Relaxed structures: I4/mmm TiH2(101) on Fm-3m NdSb(100)

12 cells of TiH2(101) on 5 of NdSb(100), with [010] along [001]; the film is strained by +1.4% and +0.0% in the plane and −0.8% along its normal. The learned potential PET-MAD placed the film on the substrate, for up to three pairs of terminations. DFT then relaxed up to 6 Å on each side of the interface, with the rest of the substrate held and the rest of the film rigid, and the same atoms of each slab alone.

The interface (96 H, 20 Nd, 20 Sb and 48 Ti atoms), relaxed in r2SCAN+rVV10:
184
Lattice="4.5158 4.5158 0 -13.5475 9.0317 0 0 0 34.56" pbc="T T F"
Sb -0.003 0.017 6.741
Sb -4.519 4.532 6.741
Sb -0.003 4.532 6.741
Sb -9.035 9.048 6.741
Sb -4.519 9.048 6.741
Nd -2.258 2.276 6.897
Nd 2.258 2.276 6.897
Nd -6.774 6.792 6.897
Nd -2.258 6.792 6.897
Nd -6.774 11.307 6.897
Nd 0 0.011 10.056
Sb -2.262 2.27 10.073
Sb 2.254 2.27 10.073
Nd -4.516 4.527 10.056
Nd 0 4.527 10.056
Sb -6.778 6.786 10.073
Sb -2.262 6.786 10.073
Nd -9.032 9.043 10.056
Nd -4.516 9.043 10.056
Sb -6.778 11.302 10.073
Nd -2.261 2.267 13.215
Sb -4.522 4.529 13.171
Nd -6.774 6.781 13.231
Nd -2.262 6.784 13.239
Sb -9.045 9.051 13.193
Nd 2.251 2.271 13.252
Sb 0.006 4.516 13.283
Sb -13.537 9.027 13.254
Sb -4.529 9.052 13.258
Nd -6.782 11.304 13.254
Sb -2.314 2.316 16.262
Nd -4.537 4.539 16.27
Nd -8.983 8.987 16.27
Nd -0.091 0.091 16.409
Sb -6.764 6.766 16.363
Nd -4.488 9.007 16.421
Nd -0.03 4.548 16.485
Sb -2.238 6.755 16.561
Sb -11.257 11.257 16.737
Sb -6.757 11.278 16.69
H -1.1 1.099 18.534
H -4.96 4.961 18.535
H -1.804 4.276 18.621
H -8.116 5.591 18.633
H 0.24 6.319 18.62
H -5.592 8.115 18.634
H -8.81 8.809 18.594
H 0.926 3.589 18.697
H -11.841 9.434 18.719
H -9.436 11.838 18.72
H -2.794 7.31 18.959
Ti -2.463 2.464 19.07
H -6.5 11.013 19.099
Ti -6.263 6.264 19.159
Ti 0.561 1.742 19.326
Ti 2.772 3.952 19.326
Ti -3.189 5.519 19.259
Ti -9.296 6.999 19.298
Ti -1.003 7.705 19.257
Ti -7.001 9.293 19.3
Ti -10.094 10.091 19.32
Ti -7.756 12.269 19.413
Ti -0.206 4.721 19.612
Ti -4.005 8.52 19.616
H -3.741 3.741 19.867
H -6.734 4.561 19.949
H -4.56 6.735 19.949
H -7.534 7.532 19.884
H -0.027 0.026 20.012
H 2.226 2.288 19.982
H -0.794 2.959 19.967
H 1.557 5.31 19.966
H -1.508 6.025 19.978
H -10.527 8.33 19.957
H -5.297 9.813 20.016
H -8.332 10.524 19.958
H 0.439 1.799 21.242
H -2.547 2.551 21.187
H 2.72 4.081 21.242
H -3.323 5.564 21.204
H -6.322 6.327 21.182
H -9.336 7.092 21.217
H -1.043 7.844 21.203
H -7.089 9.34 21.218
H -10.095 10.098 21.236
H -7.826 12.345 21.292
H -0.315 4.836 21.404
H -4.075 8.595 21.406
Ti -3.813 3.819 21.844
Ti -0.065 0.069 21.904
Ti 2.181 2.338 21.894
Ti -0.84 3.067 21.901
Ti -6.817 4.609 21.896
Ti 1.454 5.361 21.901
Ti -1.611 6.133 21.896
Ti -4.605 6.822 21.896
Ti -7.59 7.593 21.87
Ti -10.597 8.363 21.899
Ti -5.366 9.886 21.91
Ti -8.361 10.6 21.899
H -1.351 1.356 22.492
H 0.894 3.627 22.51
H -2.122 4.387 22.492
H -5.101 5.107 22.482
H -8.137 5.89 22.496
H 0.135 6.643 22.491
H -2.88 7.402 22.503
H -5.885 8.142 22.496
H -8.88 8.884 22.492
H -11.894 9.651 22.498
H -6.644 11.164 22.498
H -9.646 11.899 22.498
H -0.194 0.207 23.787
H 2.064 2.465 23.787
H -0.947 3.218 23.787
H -3.958 3.971 23.787
H -6.968 4.723 23.787
H 1.311 5.476 23.787
H -1.7 6.229 23.787
H -4.71 6.981 23.787
H -7.721 7.734 23.787
H -10.731 8.486 23.787
H -5.463 9.992 23.787
H -8.473 10.744 23.787
Ti -1.475 1.489 24.386
Ti 0.783 3.747 24.386
Ti -2.227 4.499 24.386
Ti -5.238 5.252 24.386
Ti -8.249 6.005 24.386
Ti 0.031 6.757 24.386
Ti -2.98 7.51 24.386
Ti -5.991 8.262 24.386
Ti -9.001 9.015 24.386
Ti -12.012 9.768 24.386
Ti -6.743 11.273 24.386
Ti -9.754 12.026 24.386
H 0.256 2.016 25.028
H -2.755 2.768 25.028
H 2.514 4.274 25.028
H -0.497 5.026 25.028
H -3.507 5.779 25.028
H -6.518 6.532 25.028
H -9.529 7.284 25.028
H -1.25 8.037 25.028
H -4.26 8.789 25.028
H -7.271 9.542 25.028
H -10.281 10.295 25.028
H -8.023 12.553 25.028
H -1.538 1.555 26.291
H 0.72 3.812 26.291
H -2.291 4.565 26.291
H -5.301 5.318 26.291
H -8.312 6.07 26.291
H -0.033 6.823 26.291
H -3.044 7.576 26.291
H -6.054 8.328 26.291
H -9.065 9.081 26.291
H -12.075 9.834 26.291
H -6.807 11.339 26.291
H -9.817 12.092 26.291
Ti 0.194 2.083 26.867
Ti -2.817 2.836 26.867
Ti 2.452 4.341 26.867
Ti -0.559 5.094 26.867
Ti -3.569 5.846 26.867
Ti -6.58 6.599 26.867
Ti -9.591 7.352 26.867
Ti -1.312 8.104 26.867
Ti -4.322 8.857 26.867
Ti -7.333 9.609 26.867
Ti -10.343 10.362 26.867
Ti -8.085 12.62 26.867
H -0.314 0.333 27.646
H 1.944 2.591 27.646
H -1.067 3.344 27.646
H -4.077 4.096 27.646
H -7.088 4.849 27.646
H 1.191 5.602 27.646
H -1.819 6.354 27.646
H -4.83 7.107 27.646
H -7.84 7.86 27.646
H -10.851 8.612 27.646
H -5.582 10.118 27.646
H -8.593 10.87 27.646

The strained slab of I4/mmm TiH2(101) alone (96 H and 48 Ti atoms), relaxed in r2SCAN+rVV10:
144
Lattice="4.5158 4.5158 0 -13.5475 9.0317 0 0 0 22.4" pbc="T T F"
H -1.095 1.086 6.618
H 1.163 3.344 6.618
H -1.847 4.097 6.618
H -4.858 4.849 6.618
H -7.868 5.602 6.618
H 0.411 6.355 6.618
H -2.6 7.107 6.618
H -5.611 7.86 6.618
H -8.621 8.612 6.618
H -11.632 9.365 6.618
H -6.363 10.87 6.618
H -9.374 11.623 6.618
Ti 0.657 1.592 7.452
Ti -2.354 2.344 7.452
Ti 2.915 3.85 7.452
Ti -0.095 4.602 7.452
Ti -3.106 5.355 7.452
Ti -6.117 6.107 7.452
Ti -9.127 6.86 7.452
Ti -0.848 7.613 7.452
Ti -3.859 8.365 7.452
Ti -6.869 9.118 7.452
Ti -9.88 9.871 7.452
Ti -7.622 12.129 7.452
H -0.632 2.882 8.014
H -3.643 3.634 8.014
H 1.626 5.14 8.014
H -1.385 5.892 8.014
H -4.395 6.645 8.014
H -7.406 7.397 8.014
H -10.416 8.15 8.014
H -2.137 8.903 8.014
H -5.148 9.655 8.014
H -8.158 10.408 8.014
H -11.169 11.161 8.014
H -8.911 13.419 8.014
H 0.542 1.717 9.308
H -2.468 2.469 9.308
H 2.8 3.975 9.308
H -0.21 4.727 9.308
H -3.221 5.48 9.308
H -6.231 6.233 9.308
H -9.242 6.985 9.308
H -0.963 7.738 9.308
H -3.974 8.49 9.308
H -6.984 9.243 9.308
H -9.995 9.996 9.308
H -7.737 12.254 9.308
Ti -0.746 3.006 9.962
Ti -3.756 3.759 9.962
Ti -6.767 4.512 9.962
Ti 1.512 5.264 9.962
Ti -1.498 6.017 9.962
Ti -4.509 6.769 9.962
Ti -7.52 7.522 9.962
Ti -10.53 8.275 9.962
Ti -13.541 9.027 9.962
Ti -5.262 9.78 9.962
Ti -8.272 10.533 9.962
Ti -11.283 11.285 9.962
H -1.282 1.285 10.559
H 0.976 3.543 10.559
H -2.034 4.295 10.559
H -5.045 5.048 10.559
H -8.055 5.801 10.559
H 0.224 6.553 10.559
H -2.787 7.306 10.559
H -5.797 8.059 10.559
H -8.808 8.811 10.559
H -11.818 9.564 10.559
H -6.55 11.069 10.559
H -9.56 11.822 10.559
H -0.127 0.141 11.843
H 2.131 2.399 11.843
H -0.88 3.151 11.843
H -3.891 3.904 11.843
H -6.901 4.657 11.843
H 1.378 5.409 11.843
H -1.633 6.162 11.843
H -4.643 6.915 11.843
H -7.654 7.667 11.843
H -10.664 8.42 11.843
H -5.396 9.925 11.843
H -8.406 10.678 11.843
Ti -1.408 1.422 12.441
Ti 0.85 3.68 12.441
Ti -2.16 4.433 12.441
Ti -5.171 5.185 12.441
Ti -8.182 5.938 12.441
Ti 0.098 6.691 12.441
Ti -2.913 7.443 12.441
Ti -5.924 8.196 12.441
Ti -8.934 8.948 12.441
Ti -11.945 9.701 12.441
Ti -6.676 11.206 12.441
Ti -9.687 11.959 12.441
H 0.323 1.949 13.084
H -2.688 2.702 13.084
H 2.581 4.207 13.084
H -0.43 4.96 13.084
H -3.441 5.712 13.084
H -6.451 6.465 13.084
H -9.462 7.218 13.084
H -1.183 7.97 13.084
H -4.193 8.723 13.084
H -7.204 9.476 13.084
H -10.214 10.228 13.084
H -7.956 12.486 13.084
H -1.471 1.488 14.347
H 0.787 3.746 14.347
H -2.224 4.499 14.347
H -5.235 5.251 14.347
H -8.245 6.004 14.347
H 0.034 6.757 14.347
H -2.977 7.509 14.347
H -5.987 8.262 14.347
H -8.998 9.014 14.347
H -12.008 9.767 14.347
H -6.74 11.272 14.347
H -9.75 12.025 14.347
Ti 0.261 2.017 14.922
Ti -2.75 2.769 14.922
Ti 2.519 4.274 14.922
Ti -0.492 5.027 14.922
Ti -3.502 5.78 14.922
Ti -6.513 6.532 14.922
Ti -9.524 7.285 14.922
Ti -1.244 8.038 14.922
Ti -4.255 8.79 14.922
Ti -7.266 9.543 14.922
Ti -10.276 10.296 14.922
Ti -8.018 12.553 14.922
H -0.247 0.267 15.702
H 2.011 2.525 15.702
H -1 3.277 15.702
H -4.01 4.03 15.702
H -7.021 4.783 15.702
H 1.258 5.535 15.702
H -1.752 6.288 15.702
H -4.763 7.041 15.702
H -7.773 7.793 15.702
H -10.784 8.546 15.702
H -5.515 10.051 15.702
H -8.526 10.804 15.702
